Relaxed structures from a DFT study of a free-standing (100) film of 8 cation layers cut from rock salt (Fm-3m) MgO; 2×2 cell, with 1 × (O added as a peroxide) on each face per 35 Å² cell

They can include metastable forms, forms that only their symmetry keeps from distorting, and reference structures, such as a clean host or a free molecule. Many lattices were held, and may come from another functional. Learned potentials proposed many of the starting structures, and made any amorphous part.

A film (32 Mg and 34 O atoms), relaxed in r2SCAN+rVV10:
66
Lattice="5.9211 0 0 0 5.9211 0 0 0 31.1" pbc="T T F"
O 3.539 2.961 6.988
Mg 4.46 1.477 8.12
Mg 4.46 4.446 8.12
O 2.934 0.001 8.187
O 5.899 0.001 8.174
Mg 1.42 1.438 8.234
Mg 1.419 4.485 8.234
O 0.037 2.962 8.252
O 2.794 2.962 8.311
Mg 2.964 0.001 10.282
Mg 5.897 0.001 10.308
O 1.481 1.478 10.32
O 4.43 1.486 10.298
Mg 5.915 2.962 10.297
O 1.481 4.445 10.32
O 4.43 4.438 10.298
Mg 2.973 2.962 10.381
O 2.96 0.001 12.407
O 5.914 0.001 12.406
Mg 1.474 1.475 12.407
Mg 4.44 1.477 12.409
O 2.959 2.962 12.421
O 5.916 2.962 12.406
Mg 1.474 4.448 12.407
Mg 4.44 4.446 12.409
Mg 2.958 0.001 14.502
Mg 5.918 0.001 14.505
O 1.477 1.48 14.502
O 4.439 1.481 14.504
Mg 2.958 2.961 14.505
Mg 5.918 2.961 14.501
O 1.477 4.443 14.503
O 4.439 4.442 14.504
O 2.958 0.002 16.598
O 5.92 0.002 16.599
Mg 1.478 1.482 16.595
Mg 4.439 1.481 16.599
O 2.958 2.961 16.597
O 5.92 2.961 16.596
Mg 1.478 4.442 16.599
Mg 4.439 4.442 16.596
Mg 0.005 0.003 18.693
Mg 2.953 0.003 18.693
O 1.479 1.485 18.694
O 4.439 1.482 18.694
Mg 0.003 2.959 18.691
Mg 2.955 2.959 18.691
O 1.479 4.439 18.693
O 4.439 4.44 18.68
Mg 4.439 4.426 20.719
Mg 1.479 1.501 20.792
Mg 4.44 1.483 20.803
O 2.964 2.968 20.803
O 5.915 2.968 20.802
Mg 1.479 4.433 20.818
O 0.002 5.917 20.781
O 2.956 5.917 20.78
O 4.439 1.439 22.848
O 4.439 4.604 22.789
Mg 0.041 0.057 22.866
Mg 2.915 0.057 22.866
O 1.479 1.499 22.926
O 1.478 4.464 22.913
Mg 0.003 2.938 22.98
Mg 2.955 2.938 22.98
O 4.44 3.858 24.112
